Relaxed point defects in Lu3TaO7 (C2221)

Each is one defect in a periodic cell, named by the atoms that it adds and removes. Nearby atoms may have rearranged, and its site needn't be the most stable one. Unless it was free, the lattice is the bulk crystal's, which may come from another functional.

Br in place of one O atom (BrLu18O41Ta6, charge -1), loosely relaxed in r2SCAN:
66
Lattice="3.7185 -5.1629 -7.3055 3.7185 5.1629 -7.3055 7.437 0 7.3055" pbc="T T T"
Lu 7.053 0.012 -10.952
O 7.557 -1.351 -9.224
Lu 5.683 2.866 -9.19
Lu 5.499 -2.498 -9.147
O 7.397 1.476 -9.113
O 11.231 -0.863 -9.042
O 4.884 1.56 -7.654
O 9.767 1.314 -7.617
Lu 7.938 0.102 -7.528
O 5.916 -3.853 -7.41
Lu 3.831 5.083 -7.253
Ta 11.271 -0.006 -7.186
O 5.879 3.919 -7.102
O 9.688 -1.25 -6.992
O 12.793 -1.115 -6.886
Br 5.472 -1.013 -6.78
O 7.477 1.238 -5.689
O 3.595 0.812 -5.569
Lu 5.471 2.308 -5.579
O 3.643 -3.839 -5.476
Lu 9.416 2.396 -5.546
Lu 9.183 -2.771 -5.415
O 11.147 0.787 -5.415
O 3.819 3.718 -5.302
Lu 5.751 -3.101 -5.203
O 7.401 -1.737 -4.996
O 6.375 3.566 -3.998
O 4.834 -1.606 -3.898
O 2.058 -1.158 -3.937
O 9.12 3.87 -3.851
O 9.767 -1.288 -3.83
O 12.653 -1.201 -3.79
Ta 3.696 -0.037 -3.821
Lu 7.528 0.021 -3.684
O 5.338 1.079 -3.551
O 9.416 1.278 -3.63
Ta 7.527 5.034 -3.567
O 12.631 1.376 -3.456
O 8.986 -3.934 -3.395
Ta 11.057 0.132 -3.395
O 2.448 1.398 -3.356
O 6.037 -4.059 -3.245
Lu 9.452 -2.434 -1.855
O 3.668 -0.629 -1.876
Lu 9.232 2.627 -1.921
Lu 5.754 2.656 -1.946
O 11.201 -3.788 -1.81
Lu 5.454 -2.354 -1.844
O 7.415 -1.352 -1.845
O 11.283 -0.987 -1.76
O 7.443 1.381 -1.827
O 11.119 3.811 -1.806
O 8.817 -3.76 -0.27
Ta 10.854 0.339 -0.35
O 5.123 1.345 -0.26
O 9.321 1.47 -0.055
Ta 3.711 0.014 -0.029
Lu 7.539 0.028 0.012
O 9.576 -1.144 0.133
O 5.047 -1.367 0.204
O 7.384 -1.429 1.703
Lu 9.133 -2.684 1.758
O 3.775 0.58 1.879
O 7.441 1.367 1.923
Lu 9.424 2.474 1.972
Lu 7.293 -0.048 3.654

Br in place of one O atom (BrLu18O41Ta6, atomic moments summing to 0.7 μB), loosely relaxed in r2SCAN:
66
Lattice="3.7185 -5.1629 -7.3055 3.7185 5.1629 -7.3055 7.437 0 7.3055" pbc="T T T"
Lu 7.095 0.018 -10.952
Lu 5.494 -2.495 -9.155
O 7.544 -1.343 -9.221
Lu 5.698 2.876 -9.194
O 11.185 -0.838 -9.06
O 7.402 1.482 -9.088
O 4.826 1.571 -7.692
O 9.782 1.325 -7.609
Lu 7.959 0.101 -7.515
O 5.921 -3.857 -7.427
Lu 3.851 5.09 -7.263
Ta 11.255 -0.004 -7.21
O 5.894 3.91 -7.106
O 9.686 -1.248 -6.987
Br 5.5 -1.009 -6.781
O 7.507 1.238 -5.653
O 3.585 0.783 -5.579
Lu 5.476 2.309 -5.588
O 3.652 -3.846 -5.481
Lu 9.42 2.402 -5.501
Lu 9.183 -2.773 -5.425
O 11.152 0.757 -5.413
O 3.807 3.706 -5.331
Lu 5.751 -3.084 -5.214
O 7.407 -1.726 -4.98
O 6.354 3.579 -4.021
O 4.829 -1.609 -3.902
O 9.795 -1.299 -3.863
O 2.063 -1.162 -3.93
O 12.656 -1.205 -3.818
Ta 3.699 -0.048 -3.794
O 9.094 3.867 -3.836
Lu 7.552 0.033 -3.663
O 5.334 1.079 -3.565
Ta 7.502 5.052 -3.593
Ta 11.103 0.095 -3.467
O 9.509 1.282 -3.487
O 8.973 -3.937 -3.394
O 2.454 1.406 -3.369
O 12.649 1.361 -3.438
O 6.003 -4.061 -3.259
Lu 5.726 2.649 -1.968
Lu 9.443 -2.446 -1.854
O 3.684 -0.631 -1.872
O 11.2 -3.777 -1.818
Lu 5.458 -2.358 -1.844
O 7.426 -1.344 -1.842
O 11.241 -0.931 -1.756
O 7.434 1.411 -1.828
Lu 9.152 2.777 -1.841
O 11.12 3.805 -1.813
O 8.828 -3.779 -0.262
Ta 10.843 0.309 -0.256
O 5.131 1.336 -0.268
O 9.319 1.425 -0.108
Ta 3.721 0.012 -0.024
Lu 7.482 0.015 0.01
O 5.076 -1.356 0.223
O 9.577 -1.179 0.163
O 9.05 3.99 0.336
O 7.387 -1.439 1.727
Lu 9.143 -2.691 1.766
O 3.772 0.602 1.87
O 7.445 1.357 1.906
Lu 9.416 2.466 1.954
Lu 7.295 -0.052 3.645

Br in place of one O atom (BrLu18O41Ta6, charge +1), loosely relaxed in r2SCAN:
66
Lattice="3.7185 -5.1629 -7.3055 3.7185 5.1629 -7.3055 7.437 0 7.3055" pbc="T T T"
Lu 7.211 0.002 -10.939
Lu 5.493 -2.461 -9.178
O 7.538 -1.367 -9.179
Lu 5.674 2.799 -9.242
O 11.162 -0.792 -9.109
O 7.371 1.442 -8.973
O 4.553 1.64 -7.8
O 5.976 -3.851 -7.475
O 9.728 1.298 -7.528
Lu 7.949 0.013 -7.366
Ta 11.251 -0.001 -7.28
O 9.719 -1.311 -7.079
O 5.938 3.887 -7.117
Br 5.401 -0.963 -6.839
O 3.535 0.777 -5.556
Lu 5.431 2.365 -5.603
O 3.743 -3.811 -5.501
Lu 9.209 -2.78 -5.496
O 11.162 0.74 -5.462
O 7.476 1.277 -5.545
Lu 9.44 2.38 -5.41
O 3.763 3.722 -5.398
O 7.486 -1.602 -5.255
Lu 5.789 -2.988 -5.223
O 6.225 3.696 -4.051
O 2.339 -1.371 -4.014
O 9.913 -1.353 -3.983
O 5.191 -1.366 -3.823
O 12.742 -1.274 -3.777
O 9.018 3.875 -3.84
Ta 3.673 -0.046 -3.729
Lu 7.12 -0.041 -3.682
Ta 11.184 0.018 -3.609
O 5.202 1.237 -3.567
Ta 7.459 5.083 -3.633
O 12.771 1.264 -3.497
O 8.954 -3.904 -3.421
O 2.295 1.265 -3.355
O 5.962 -4.004 -3.281
O 9.935 1.392 -3.239
O 7.463 1.445 -2.037
Lu 9.412 -2.376 -1.887
O 3.694 -0.698 -1.857
Lu 5.748 2.693 -1.939
O 11.158 3.905 -1.859
O 11.165 -3.677 -1.78
Lu 5.42 -2.418 -1.771
O 7.378 -1.357 -1.839
O 11.131 -0.746 -1.773
Lu 9.151 2.84 -1.818
O 8.807 -3.791 -0.332
O 5.24 1.242 -0.302
O 9.193 1.378 -0.152
Ta 10.704 0.299 -0.143
Lu 7.342 -0.055 0.035
Lu 0.23 -0.019 0.007
Ta 3.738 -0.005 -0.02
O 9.528 -1.237 0.164
O 5.143 -1.337 0.289
O 8.99 3.942 0.315
Lu 9.159 -2.766 1.738
O 7.418 -1.447 1.825
O 3.766 0.67 1.843
O 7.433 1.34 1.883
Lu 9.379 2.461 1.931
Lu 7.209 0.044 3.674

Br in place of one O atom (BrLu18O41Ta6, charge -3), loosely relaxed in r2SCAN:
66
Lattice="3.7185 -5.1629 -7.3055 3.7185 5.1629 -7.3055 7.437 0 7.3055" pbc="T T T"
Lu 7.035 0.003 -10.936
Lu 5.545 -2.584 -9.181
O 7.523 -1.37 -9.209
Lu 5.662 2.786 -9.199
O 11.236 -0.811 -9.092
O 7.382 1.37 -9.089
O 9.702 1.291 -7.569
O 4.786 1.607 -7.634
Lu 7.916 0.015 -7.428
O 5.901 -3.781 -7.337
Ta 11.278 0.003 -7.227
O 5.884 3.989 -7.154
Lu 3.881 5.08 -7.235
O 9.727 -1.263 -7.018
O 12.831 -1.069 -6.941
Br 5.365 -0.972 -6.8
O 7.434 1.318 -5.715
Lu 5.422 2.358 -5.619
Lu 9.411 2.432 -5.587
O 3.551 0.893 -5.487
O 3.687 -3.804 -5.438
Lu 9.2 -2.796 -5.426
O 11.164 0.766 -5.429
O 7.479 -1.593 -5.268
O 3.783 3.753 -5.314
Lu 5.777 -2.987 -5.179
O 6.3 3.649 -4.021
O 2.25 -1.287 -3.918
O 9.083 3.872 -3.894
O 5.16 -1.349 -3.816
O 9.793 -1.33 -3.839
O 12.66 -1.236 -3.782
Lu 7.333 -0.004 -3.731
O 9.39 1.261 -3.691
Ta 7.529 5.054 -3.669
O 5.34 1.218 -3.636
Ta 3.678 0.104 -3.546
O 1.989 1.22 -3.498
O 12.619 1.324 -3.462
O 9.032 -3.923 -3.403
Ta 11.016 0.122 -3.405
O 6.084 -3.988 -3.269
Lu 5.687 2.624 -1.957
Lu 9.204 2.619 -1.984
O 7.422 -1.36 -1.887
O 3.687 -1.007 -1.853
O 7.406 1.377 -1.911
O 11.12 3.822 -1.856
Lu 5.451 -2.402 -1.826
Lu 9.452 -2.393 -1.847
O 11.283 -0.951 -1.751
O 11.163 -3.77 -1.674
O 8.712 -3.68 -0.291
Ta 3.716 0.152 -0.264
Ta 10.764 0.355 -0.308
O 5.319 1.34 -0.171
O 9.23 1.495 -0.086
Lu 7.314 0.024 0.001
O 5.223 -1.218 0.135
O 9.561 -1.151 0.142
Lu 9.16 -2.658 1.775
O 7.417 -1.414 1.783
O 3.79 0.656 1.817
O 7.41 1.364 1.87
Lu 9.379 2.463 1.922
Lu 7.369 0.03 3.67

Br in place of one O atom (BrLu18O41Ta6, charge -2, atomic moments summing to 0.7 μB), loosely relaxed in r2SCAN:
66
Lattice="3.7185 -5.1629 -7.3055 3.7185 5.1629 -7.3055 7.437 0 7.3055" pbc="T T T"
Lu 7.047 -0.001 -10.939
Lu 5.482 -2.507 -9.177
O 7.523 -1.4 -9.212
Lu 5.674 2.794 -9.196
O 11.238 -0.823 -9.082
O 7.383 1.378 -9.087
O 9.693 1.288 -7.57
O 4.792 1.604 -7.629
O 5.933 -3.792 -7.401
Lu 7.903 0.009 -7.421
Ta 11.273 0.009 -7.215
Lu 3.871 5.077 -7.241
O 5.893 3.967 -7.108
O 9.721 -1.273 -7.041
O 12.822 -1.064 -6.916
Br 5.356 -0.991 -6.806
O 7.426 1.302 -5.697
Lu 5.433 2.353 -5.594
Lu 9.411 2.426 -5.575
O 3.691 -3.818 -5.454
O 3.551 0.853 -5.507
Lu 9.203 -2.786 -5.442
O 11.156 0.775 -5.43
O 7.468 -1.605 -5.259
O 3.78 3.734 -5.308
Lu 5.78 -3.015 -5.201
O 2.256 -1.309 -3.959
O 6.315 3.653 -4.014
O 5.127 -1.378 -3.854
O 9.79 -1.322 -3.856
O 9.098 3.883 -3.879
O 12.653 -1.23 -3.786
Ta 3.686 0.037 -3.68
Lu 7.345 0.014 -3.722
O 9.387 1.264 -3.682
O 5.299 1.225 -3.56
Ta 7.54 5.062 -3.636
O 12.624 1.326 -3.463
O 9.027 -3.916 -3.415
Ta 11.015 0.132 -3.415
O 2.078 1.226 -3.42
O 6.092 -3.978 -3.266
Lu 9.23 2.624 -1.975
Lu 9.424 -2.384 -1.863
O 7.395 -1.35 -1.891
O 3.67 -0.908 -1.861
O 7.428 1.388 -1.901
Lu 5.77 2.712 -1.929
Lu 5.435 -2.393 -1.822
O 11.26 -0.952 -1.765
O 11.143 3.832 -1.849
O 11.145 -3.756 -1.686
O 8.705 -3.688 -0.308
Ta 10.767 0.36 -0.333
Ta 3.724 0.101 -0.166
O 5.282 1.335 -0.224
O 9.246 1.505 -0.078
Lu 7.351 0.023 -0.006
O 9.537 -1.136 0.121
O 5.206 -1.243 0.162
Lu 9.147 -2.677 1.747
O 7.416 -1.416 1.781
O 3.79 0.638 1.828
O 7.418 1.363 1.882
Lu 9.38 2.466 1.938
Lu 7.353 0.032 3.675

Br in place of one O atom (BrLu18O41Ta6, charge +1), relaxed in HSE06:
66
Lattice="3.7185 -5.1629 -7.3055 3.7185 5.1629 -7.3055 7.437 0 7.3055" pbc="T T T"
Lu 7.211 0.001 -10.938
Lu 5.5 -2.473 -9.18
O 7.535 -1.367 -9.18
Lu 5.673 2.794 -9.237
O 11.167 -0.779 -9.108
O 7.374 1.448 -8.983
O 4.553 1.638 -7.786
O 5.983 -3.852 -7.47
O 9.723 1.29 -7.527
Lu 7.932 0.012 -7.368
Ta 11.249 0.003 -7.282
O 9.719 -1.302 -7.08
O 5.94 3.891 -7.119
Br 5.412 -0.951 -6.854
O 3.535 0.76 -5.555
Lu 5.433 2.37 -5.598
O 3.745 -3.814 -5.498
Lu 9.205 -2.775 -5.495
O 11.162 0.725 -5.463
O 7.474 1.273 -5.547
Lu 9.434 2.386 -5.413
O 3.758 3.719 -5.401
O 7.479 -1.597 -5.272
Lu 5.789 -2.993 -5.222
O 2.343 -1.367 -4.004
O 9.915 -1.347 -3.977
O 6.237 3.694 -4.043
O 5.187 -1.366 -3.825
O 12.737 -1.275 -3.774
O 9.017 3.878 -3.837
Ta 3.677 -0.047 -3.728
Lu 7.121 -0.043 -3.687
Ta 11.184 0.018 -3.611
O 5.202 1.229 -3.568
Ta 7.462 5.079 -3.634
O 12.767 1.26 -3.499
O 8.945 -3.904 -3.423
O 2.306 1.261 -3.36
O 5.972 -4.008 -3.285
O 9.945 1.394 -3.248
O 7.461 1.444 -2.033
Lu 9.412 -2.375 -1.886
O 3.697 -0.681 -1.856
Lu 5.744 2.69 -1.94
O 11.159 3.908 -1.855
O 11.165 -3.674 -1.781
Lu 5.424 -2.422 -1.771
O 7.379 -1.351 -1.839
O 11.131 -0.724 -1.772
Lu 9.155 2.835 -1.822
O 8.807 -3.794 -0.323
O 5.23 1.241 -0.298
O 9.203 1.373 -0.154
Ta 10.71 0.296 -0.139
Lu 0.221 -0.017 0.01
Ta 3.737 -0.006 -0.019
Lu 7.343 -0.048 0.034
O 9.535 -1.233 0.163
O 5.132 -1.337 0.285
O 8.977 3.942 0.311
Lu 9.165 -2.76 1.743
O 7.417 -1.449 1.823
O 3.761 0.657 1.846
O 7.428 1.338 1.885
Lu 9.377 2.459 1.931
Lu 7.211 0.041 3.677

Br in place of one O atom (BrLu18O41Ta6, atomic moments summing to 0.7 μB), relaxed in HSE06:
66
Lattice="3.7185 -5.1629 -7.3055 3.7185 5.1629 -7.3055 7.437 0 7.3055" pbc="T T T"
Lu 7.096 0.015 -10.951
Lu 5.498 -2.497 -9.159
O 7.544 -1.343 -9.22
Lu 5.693 2.866 -9.191
O 11.182 -0.824 -9.06
O 7.401 1.486 -9.088
O 4.81 1.568 -7.685
O 9.776 1.318 -7.606
Lu 7.948 0.102 -7.515
O 5.933 -3.853 -7.425
Lu 3.853 5.095 -7.264
Ta 11.252 0.001 -7.21
O 5.904 3.912 -7.109
O 9.686 -1.24 -6.99
Br 5.512 -0.982 -6.799
O 7.509 1.239 -5.653
O 3.584 0.767 -5.577
Lu 5.475 2.315 -5.587
O 3.658 -3.851 -5.48
Lu 9.421 2.407 -5.495
Lu 9.18 -2.765 -5.422
O 11.152 0.741 -5.415
O 3.802 3.704 -5.338
Lu 5.753 -3.084 -5.211
O 7.404 -1.717 -4.994
O 6.361 3.576 -4.013
O 4.823 -1.607 -3.902
O 9.794 -1.293 -3.859
O 2.07 -1.161 -3.922
O 12.656 -1.208 -3.819
Ta 3.699 -0.049 -3.792
O 9.09 3.874 -3.831
Lu 7.561 0.034 -3.669
O 5.331 1.072 -3.571
Ta 7.5 5.049 -3.594
Ta 11.107 0.091 -3.47
O 9.531 1.285 -3.484
O 8.96 -3.936 -3.394
O 2.456 1.401 -3.374
O 12.644 1.354 -3.44
O 6.004 -4.068 -3.265
Lu 5.718 2.639 -1.971
Lu 9.442 -2.442 -1.852
O 3.687 -0.617 -1.869
O 11.199 -3.772 -1.816
Lu 5.457 -2.363 -1.845
O 7.423 -1.339 -1.848
O 11.246 -0.914 -1.757
O 7.433 1.413 -1.833
Lu 9.154 2.776 -1.839
O 11.121 3.811 -1.809
O 8.827 -3.784 -0.256
O 5.132 1.331 -0.259
Ta 10.842 0.3 -0.249
O 9.324 1.415 -0.112
Ta 3.722 0.011 -0.023
Lu 7.479 0.014 0.01
O 5.079 -1.35 0.222
O 9.582 -1.184 0.16
O 9.033 3.984 0.329
O 7.392 -1.441 1.733
Lu 9.152 -2.687 1.772
O 3.766 0.59 1.872
O 7.436 1.354 1.907
Lu 9.415 2.461 1.948
Lu 7.296 -0.054 3.65

Br in place of one O atom (BrLu18O41Ta6, charge -1), relaxed in HSE06:
66
Lattice="3.7185 -5.1629 -7.3055 3.7185 5.1629 -7.3055 7.437 0 7.3055" pbc="T T T"
Lu 7.059 0.012 -10.95
Lu 5.505 -2.504 -9.151
O 7.556 -1.352 -9.22
Lu 5.68 2.857 -9.19
O 7.396 1.476 -9.105
O 11.226 -0.846 -9.044
O 9.758 1.307 -7.613
O 4.865 1.562 -7.648
Lu 7.931 0.095 -7.521
O 5.927 -3.851 -7.409
Lu 3.831 5.085 -7.256
Ta 11.267 0 -7.184
O 5.885 3.921 -7.104
O 9.69 -1.244 -6.992
O 12.777 -1.124 -6.902
Br 5.481 -0.989 -6.791
O 7.48 1.237 -5.684
O 3.592 0.799 -5.567
Lu 5.469 2.311 -5.576
O 3.65 -3.845 -5.479
Lu 9.418 2.403 -5.542
Lu 9.187 -2.763 -5.411
O 11.147 0.771 -5.414
O 3.814 3.716 -5.31
Lu 5.755 -3.097 -5.204
O 7.402 -1.725 -5.013
O 6.382 3.564 -3.993
O 4.831 -1.603 -3.899
O 2.069 -1.162 -3.934
O 9.763 -1.277 -3.822
O 12.655 -1.199 -3.788
Ta 3.696 -0.038 -3.821
O 9.116 3.879 -3.847
Lu 7.543 0.022 -3.685
O 5.333 1.074 -3.552
O 9.439 1.287 -3.628
Ta 7.524 5.032 -3.569
O 12.629 1.368 -3.457
O 8.974 -3.933 -3.395
Ta 11.06 0.129 -3.392
O 2.444 1.388 -3.363
O 6.037 -4.063 -3.254
Lu 9.448 -2.43 -1.853
O 7.409 -1.348 -1.851
O 3.668 -0.613 -1.874
Lu 5.749 2.649 -1.947
Lu 9.232 2.632 -1.915
O 11.197 -3.785 -1.806
Lu 5.451 -2.361 -1.845
O 11.294 -0.982 -1.761
O 7.442 1.384 -1.832
O 11.122 3.815 -1.806
Ta 10.854 0.329 -0.35
O 8.81 -3.763 -0.266
O 5.119 1.34 -0.253
O 9.326 1.461 -0.057
Ta 3.711 0.013 -0.028
Lu 7.54 0.026 0.01
O 9.577 -1.146 0.126
O 5.049 -1.36 0.201
O 7.39 -1.431 1.71
Lu 9.14 -2.682 1.761
O 3.77 0.571 1.88
O 7.435 1.362 1.923
Lu 9.421 2.473 1.969
Lu 7.295 -0.048 3.657

Br in place of one O atom (BrLu18O41Ta6, charge -2, atomic moments summing to 0.7 μB), relaxed in HSE06:
66
Lattice="3.7185 -5.1629 -7.3055 3.7185 5.1629 -7.3055 7.437 0 7.3055" pbc="T T T"
Lu 7.037 -0.005 -10.94
Lu 5.48 -2.522 -9.181
O 7.516 -1.4 -9.207
Lu 5.673 2.788 -9.194
O 11.237 -0.806 -9.083
O 7.384 1.383 -9.093
O 9.688 1.286 -7.566
O 4.787 1.601 -7.622
O 5.938 -3.794 -7.398
Lu 7.897 0.014 -7.422
Ta 11.269 0.017 -7.215
Lu 3.875 5.078 -7.246
O 5.896 3.97 -7.115
O 9.721 -1.265 -7.047
O 12.803 -1.07 -6.923
Br 5.368 -0.969 -6.818
O 7.427 1.303 -5.691
Lu 5.432 2.362 -5.589
Lu 9.41 2.435 -5.572
O 3.692 -3.822 -5.455
O 3.553 0.837 -5.505
Lu 9.204 -2.774 -5.439
O 11.153 0.76 -5.429
O 7.465 -1.595 -5.274
O 3.776 3.733 -5.313
Lu 5.782 -3.012 -5.203
O 2.262 -1.302 -3.955
O 6.326 3.65 -4.005
O 5.116 -1.379 -3.859
O 9.093 3.888 -3.875
O 9.788 -1.314 -3.848
O 12.647 -1.232 -3.784
Ta 3.69 0.034 -3.681
Lu 7.351 0.015 -3.719
O 9.402 1.267 -3.684
O 5.292 1.219 -3.559
Ta 7.539 5.063 -3.639
O 12.615 1.325 -3.464
O 9.016 -3.914 -3.419
Ta 11.016 0.129 -3.414
O 2.098 1.222 -3.422
O 6.092 -3.983 -3.275
Lu 9.229 2.619 -1.975
Lu 9.426 -2.389 -1.861
O 7.395 -1.348 -1.89
O 3.672 -0.899 -1.862
O 7.426 1.39 -1.898
Lu 5.762 2.704 -1.926
Lu 5.435 -2.397 -1.826
O 11.268 -0.946 -1.766
O 11.142 3.829 -1.849
O 11.142 -3.761 -1.693
O 8.706 -3.69 -0.299
Ta 10.774 0.354 -0.334
Ta 3.724 0.098 -0.163
O 5.273 1.333 -0.215
O 9.262 1.499 -0.078
Lu 7.365 0.023 -0.004
O 9.541 -1.133 0.118
O 5.199 -1.242 0.158
Lu 9.153 -2.67 1.753
O 7.419 -1.418 1.784
O 3.784 0.632 1.829
O 7.418 1.362 1.886
Lu 9.385 2.464 1.938
Lu 7.352 0.025 3.675

Br in place of one O atom (BrLu18O41Ta6, charge -3), relaxed in HSE06:
66
Lattice="3.7185 -5.1629 -7.3055 3.7185 5.1629 -7.3055 7.437 0 7.3055" pbc="T T T"
Lu 7.033 0.001 -10.936
Lu 5.551 -2.588 -9.182
O 7.522 -1.368 -9.207
Lu 5.664 2.78 -9.197
O 11.236 -0.794 -9.093
O 7.383 1.369 -9.09
O 9.695 1.285 -7.565
O 4.781 1.602 -7.63
Lu 7.908 0.01 -7.423
O 5.909 -3.782 -7.338
Ta 11.273 0.009 -7.225
O 5.886 3.993 -7.16
Lu 3.883 5.087 -7.24
O 9.729 -1.259 -7.024
O 12.81 -1.074 -6.94
Br 5.373 -0.957 -6.81
O 7.436 1.315 -5.71
Lu 5.422 2.36 -5.616
Lu 9.406 2.44 -5.585
O 3.549 0.879 -5.487
O 3.686 -3.807 -5.438
Lu 9.201 -2.788 -5.425
O 11.157 0.75 -5.428
O 7.475 -1.587 -5.28
O 3.779 3.751 -5.322
Lu 5.776 -2.989 -5.181
O 6.312 3.647 -4.014
O 2.25 -1.281 -3.91
O 9.082 3.878 -3.89
O 5.153 -1.35 -3.82
O 9.795 -1.324 -3.833
O 12.659 -1.233 -3.78
Lu 7.329 -0.002 -3.729
O 9.405 1.265 -3.688
Ta 7.53 5.056 -3.673
O 5.332 1.215 -3.636
Ta 3.68 0.1 -3.542
O 2.009 1.222 -3.497
O 12.614 1.322 -3.463
O 9.022 -3.922 -3.406
Ta 11.018 0.118 -3.404
O 6.087 -3.992 -3.276
Lu 5.683 2.62 -1.955
Lu 9.206 2.621 -1.979
O 7.418 -1.357 -1.888
O 3.69 -1.007 -1.855
O 7.405 1.381 -1.91
O 11.123 3.824 -1.851
Lu 5.45 -2.407 -1.827
Lu 9.45 -2.395 -1.846
O 11.291 -0.944 -1.75
O 11.163 -3.766 -1.681
O 8.715 -3.684 -0.282
Ta 3.716 0.147 -0.269
Ta 10.769 0.35 -0.309
O 5.307 1.339 -0.169
O 9.243 1.491 -0.088
Lu 7.327 0.024 -0.004
O 5.215 -1.216 0.132
O 9.558 -1.145 0.136
Lu 9.164 -2.65 1.781
O 7.418 -1.415 1.785
O 3.784 0.647 1.817
O 7.407 1.359 1.872
Lu 9.381 2.459 1.922
Lu 7.375 0.024 3.671
